Relaxed structures: P4/nmm InBi(001) on Fm-3m CoSi2(110)

5 cells of InBi(001) on 6 of CoSi2(110), with [2-10] along [001]; the film is strained by +3.5% and −2.5% in the plane and −1.0% along its normal. The learned potential PET-MAD placed the film on the substrate, for up to three pairs of terminations. DFT then relaxed up to 6 Å on each side of the interface, with the rest of the substrate held and the rest of the film rigid, and the same atoms of each slab alone.

The interface (30 Bi, 42 Co, 30 In and 84 Si atoms), relaxed in r2SCAN+rVV10:
186
Lattice="0 10.6159 0 -11.2598 0 0 0 0 40.32" pbc="T T F"
Co -7.511 0.003 6.615
Co -3.758 0.003 6.615
Co -0.004 0.003 6.615
Co -7.511 5.311 6.615
Co -3.758 5.311 6.615
Co -0.004 5.311 6.615
Si -9.386 1.279 6.684
Si -5.633 1.279 6.684
Si -1.879 1.279 6.684
Si -9.386 4.032 6.679
Si -5.633 4.032 6.679
Si -1.88 4.032 6.679
Si -9.386 6.587 6.684
Si -5.633 6.587 6.684
Si -1.879 6.587 6.684
Si -9.386 9.34 6.679
Si -5.633 9.34 6.679
Si -1.88 9.34 6.679
Si -7.506 1.322 8.458
Si -3.753 1.322 8.458
Si 0 1.322 8.458
Co -9.384 2.656 8.485
Co -5.631 2.656 8.485
Co -1.877 2.656 8.485
Si -7.507 3.993 8.458
Si -3.753 3.993 8.458
Si 0 3.993 8.458
Si -7.506 6.63 8.458
Si -3.753 6.63 8.458
Si 0 6.63 8.458
Co -9.384 7.964 8.485
Co -5.631 7.964 8.485
Co -1.877 7.964 8.485
Si -7.507 9.3 8.458
Si -3.753 9.3 8.458
Si 0 9.3 8.458
Co -7.508 0.001 10.326
Co -3.755 0.001 10.326
Co -0.002 0.001 10.326
Co -7.508 5.309 10.326
Co -3.755 5.309 10.326
Co -0.002 5.309 10.326
Si -9.384 1.327 10.359
Si -5.63 1.327 10.359
Si -1.877 1.327 10.359
Si -9.383 3.986 10.36
Si -5.63 3.986 10.36
Si -1.877 3.986 10.36
Si -9.384 6.635 10.359
Si -5.63 6.635 10.359
Si -1.877 6.635 10.359
Si -9.383 9.294 10.36
Si -5.63 9.294 10.36
Si -1.877 9.294 10.36
Si -7.506 1.327 12.209
Si -3.753 1.327 12.209
Si 0 1.327 12.209
Co -9.383 2.654 12.209
Co -5.63 2.654 12.209
Co -1.877 2.654 12.209
Si -7.506 3.981 12.209
Si -3.753 3.981 12.209
Si 0 3.981 12.209
Si -7.506 6.635 12.209
Si -3.753 6.635 12.209
Si 0 6.635 12.209
Co -9.383 7.962 12.209
Co -5.63 7.962 12.209
Co -1.877 7.962 12.209
Si -7.506 9.289 12.209
Si -3.753 9.289 12.209
Si 0 9.289 12.209
Si -9.383 6.604 14.045
Si -5.629 6.589 14.039
Si -1.88 6.586 14.036
Si -9.385 9.325 14.046
Si -5.628 9.338 14.038
Si -1.88 9.339 14.038
Co -11.255 0.046 14.095
Co -7.514 0.043 14.099
Co -3.754 0.061 14.076
Si -9.385 1.366 14.14
Si -5.639 1.361 14.116
Si -1.87 1.363 14.12
Si -9.381 3.942 14.134
Si -5.64 3.949 14.117
Si -1.87 3.952 14.114
Co -11.252 5.266 14.096
Co -7.514 5.265 14.095
Co -3.755 5.251 14.081
Si -3.759 6.613 15.886
Si -0.021 6.647 15.898
Si -7.483 6.653 15.892
Co -9.384 7.965 15.872
Co -5.602 7.966 15.856
Co -1.904 7.959 15.851
Si -7.484 9.282 15.905
Si -3.75 9.308 15.876
Si -0.025 9.283 15.9
Si -7.514 1.277 16.032
Si -3.757 1.331 15.98
Si -0.001 1.285 16.023
Si -11.254 4.028 16.015
Si -7.517 4.032 16.023
Si -3.762 3.987 15.992
Co -5.67 2.654 16.085
Co -1.85 2.667 16.087
Co -9.388 2.654 16.164
Si -9.386 6.679 17.676
Si -5.576 6.688 17.699
Si -1.946 6.689 17.689
Si -9.398 9.25 17.681
Si -1.937 9.248 17.694
Si -5.556 9.251 17.697
Si -9.377 1.136 17.824
Si -5.618 1.179 17.781
Si -1.9 1.202 17.791
Si -5.634 4.129 17.77
Si -1.865 4.146 17.754
Si -9.383 4.171 17.817
Co -3.752 10.56 17.828
Co -3.761 5.361 17.866
Co -7.489 5.497 17.893
Co -0.021 5.486 17.932
Co -7.5 10.45 17.942
Co -0.01 10.466 17.888
Bi -0.094 7.884 19.59
Bi -7.391 8.034 19.592
In -7.236 1.108 20.177
Bi -0.292 1.219 20.187
Bi -7.753 4.087 20.182
In -11.123 4.21 20.158
In -3.602 10.484 20.282
Bi -3.552 5.439 20.423
In -2.535 2.864 21.725
In -5.202 7.633 21.757
In -9.339 6.404 21.903
In -1.618 6.757 22.316
In -9.369 2.217 22.413
In -5.611 4.406 22.394
Bi -5.125 1.446 22.496
Bi -8.212 10.059 22.59
In -11.215 9.802 22.72
Bi -2.995 9.344 22.991
Bi -0.269 4.257 23.29
Bi -7.046 6.533 23.903
Bi -1.311 1.25 25.023
Bi -8.067 3.373 25.023
Bi -3.563 5.496 25.023
Bi -10.319 7.619 25.023
Bi -5.815 9.742 25.023
In -3.565 0.191 26.868
In -6.943 1.251 26.948
In -10.321 2.314 26.868
In -2.439 3.374 26.948
In -5.817 4.437 26.868
In -9.195 5.497 26.948
In -1.313 6.56 26.868
In -4.691 7.62 26.948
In -8.069 8.684 26.868
In -0.187 9.743 26.948
Bi -9.195 0.191 28.794
Bi -4.691 2.314 28.794
Bi -0.188 4.437 28.794
Bi -6.943 6.56 28.794
Bi -2.439 8.683 28.794
Bi -1.306 1.249 30.083
Bi -8.062 3.372 30.083
Bi -3.558 5.495 30.083
Bi -10.314 7.619 30.083
Bi -5.81 9.742 30.083
In -3.562 0.194 31.908
In -10.318 2.317 31.908
In -5.814 4.44 31.908
In -1.31 6.563 31.908
In -8.066 8.687 31.908
In -6.937 1.253 31.998
In -2.433 3.376 31.998
In -9.189 5.499 31.998
In -4.685 7.622 31.998
In -0.181 9.746 31.998
Bi -9.193 0.197 33.73
Bi -4.689 2.32 33.73
Bi -0.185 4.443 33.73
Bi -6.941 6.566 33.73
Bi -2.437 8.689 33.73

The strained slab of P4/nmm InBi(001) alone (30 Bi and 30 In atoms), relaxed in r2SCAN+rVV10:
60
Lattice="0 10.6159 0 -11.2598 0 0 0 0 26.88" pbc="T T F"
Bi -1.346 1.263 6.534
Bi -8.106 3.386 6.534
Bi -3.6 5.509 6.532
Bi -10.357 7.633 6.534
Bi -5.854 9.757 6.532
In -3.6 0.201 8.292
In -10.356 2.325 8.297
In -5.852 4.447 8.293
In -1.349 6.571 8.295
In -8.104 8.695 8.295
In -6.98 1.262 8.386
In -2.475 3.386 8.385
In -9.233 5.51 8.386
In -4.729 7.632 8.383
In -0.224 9.755 8.387
Bi -9.232 0.2 10.24
Bi -4.728 2.323 10.237
Bi -0.225 4.447 10.239
Bi -6.98 6.57 10.237
Bi -2.477 8.692 10.237
Bi -1.349 1.26 11.557
Bi -8.105 3.383 11.557
Bi -3.601 5.506 11.557
Bi -10.357 7.63 11.557
Bi -5.853 9.753 11.557
In -3.603 0.202 13.402
In -10.359 2.325 13.402
In -5.855 4.448 13.402
In -1.351 6.571 13.402
In -8.107 8.694 13.402
In -6.981 1.262 13.482
In -2.477 3.385 13.482
In -9.233 5.508 13.482
In -4.729 7.631 13.482
In -0.225 9.754 13.482
Bi -9.233 0.201 15.328
Bi -4.729 2.324 15.328
Bi -0.226 4.447 15.328
Bi -6.981 6.571 15.328
Bi -2.478 8.694 15.328
Bi -1.344 1.26 16.617
Bi -8.1 3.383 16.617
Bi -3.596 5.506 16.617
Bi -10.352 7.629 16.617
Bi -5.848 9.752 16.617
In -3.6 0.205 18.442
In -10.356 2.328 18.442
In -5.852 4.451 18.442
In -1.348 6.574 18.442
In -8.104 8.697 18.442
In -6.975 1.264 18.532
In -2.471 3.387 18.532
In -9.227 5.51 18.532
In -4.723 7.633 18.532
In -0.219 9.756 18.532
Bi -9.23 0.207 20.264
Bi -4.727 2.33 20.264
Bi -0.223 4.454 20.264
Bi -6.979 6.577 20.264
Bi -2.475 8.7 20.264
